Relaxed structures: Fd-3m ZrMo2(100) on P21/c Co2Al9(001)

5 cells of ZrMo2(100) on 4 of Co2Al9(001), with [031] along [100]; the film is strained by +3.6% and +2.1% in the plane and −2.7% along its normal. The learned potential PET-MAD placed the film on the substrate, for up to three pairs of terminations. DFT then relaxed up to 6 Å on each side of the interface, with the rest of the substrate held and the rest of the film rigid, and the same atoms of each slab alone.

The strained slab of Fd-3m ZrMo2(100) alone (70 Mo and 35 Zr atoms), relaxed in r2SCAN+rVV10:
105
Lattice="12.2539 0 0 0 12.4311 0 0 0 25.6" pbc="T T F"
Zr 4.423 1.917 7.091
Zr 11.791 4.409 7.088
Zr 6.939 6.888 7.095
Zr 2 9.399 7.088
Zr 9.369 11.85 7.089
Mo 1.317 1.83 7.887
Mo 7.539 1.958 7.921
Mo 8.692 4.334 7.924
Mo 2.634 4.469 7.929
Mo 3.798 6.871 7.925
Mo 10.01 6.978 7.911
Mo 11.119 9.335 7.911
Mo 5.128 9.498 7.87
Mo 6.199 11.76 7.872
Mo 0.229 11.957 7.891
Zr 10.569 1.921 8.73
Zr 5.664 4.411 8.728
Zr 0.77 6.901 8.728
Zr 8.118 9.386 8.732
Zr 3.217 11.868 8.733
Mo 8.111 0.056 9.539
Mo 5.668 1.292 9.546
Mo 3.211 2.544 9.543
Mo 0.77 3.785 9.543
Mo 10.565 5.035 9.539
Mo 8.124 6.276 9.546
Mo 5.667 7.531 9.54
Mo 3.223 8.768 9.546
Mo 0.764 10.015 9.543
Mo 10.575 11.246 9.549
Zr 0.769 0.684 10.52
Zr 8.116 3.166 10.51
Zr 3.217 5.657 10.506
Zr 10.568 8.141 10.517
Zr 5.666 10.627 10.521
Mo 3.833 0.69 11.416
Mo 9.952 0.668 11.413
Mo 5.05 3.155 11.414
Mo 11.185 3.179 11.415
Mo 0.15 5.644 11.415
Mo 6.283 5.67 11.414
Mo 7.5 8.136 11.415
Mo 1.382 8.157 11.413
Mo 2.602 10.618 11.416
Mo 8.731 10.642 11.414
Zr 6.891 0.685 12.312
Zr 1.99 3.171 12.312
Zr 9.342 5.658 12.312
Zr 4.44 8.144 12.312
Zr 11.793 10.63 12.312
Mo 1.994 0.062 13.234
Mo 11.792 1.304 13.236
Mo 9.346 2.548 13.234
Mo 6.89 3.79 13.236
Mo 4.444 5.034 13.234
Mo 1.988 6.276 13.236
Mo 11.797 7.521 13.234
Mo 9.341 8.763 13.236
Mo 6.895 10.007 13.234
Mo 4.439 11.249 13.236
Zr 4.444 1.928 14.163
Zr 11.796 4.414 14.163
Zr 6.895 6.9 14.163
Zr 1.993 9.387 14.163
Zr 9.345 11.873 14.163
Mo 1.385 1.932 15.098
Mo 7.507 1.926 15.1
Mo 2.605 4.412 15.1
Mo 8.737 4.418 15.098
Mo 3.835 6.904 15.098
Mo 9.957 6.898 15.1
Mo 5.056 9.384 15.1
Mo 11.188 9.39 15.098
Mo 0.154 11.871 15.1
Mo 6.286 11.876 15.098
Zr 10.572 1.927 15.957
Zr 5.67 4.413 15.957
Zr 0.769 6.899 15.957
Zr 8.121 9.386 15.957
Zr 3.22 11.872 15.957
Mo 8.114 0.065 16.929
Mo 5.677 1.298 16.929
Mo 3.213 2.551 16.929
Mo 0.775 3.784 16.929
Mo 10.565 5.037 16.929
Mo 8.127 6.271 16.929
Mo 5.663 7.523 16.929
Mo 3.226 8.757 16.929
Mo 0.762 10.01 16.929
Mo 10.578 11.243 16.929
Zr 0.773 0.684 17.758
Zr 8.125 3.17 17.758
Zr 3.224 5.656 17.758
Zr 10.576 8.143 17.758
Zr 5.674 10.629 17.758
Mo 3.796 0.581 18.516
Mo 10.013 0.814 18.506
Mo 11.148 3.067 18.516
Mo 5.111 3.3 18.506
Mo 6.247 5.553 18.516
Mo 0.21 5.786 18.506
Mo 1.345 8.04 18.516
Mo 7.562 8.272 18.506
Mo 8.697 10.526 18.516
Mo 2.66 10.759 18.506
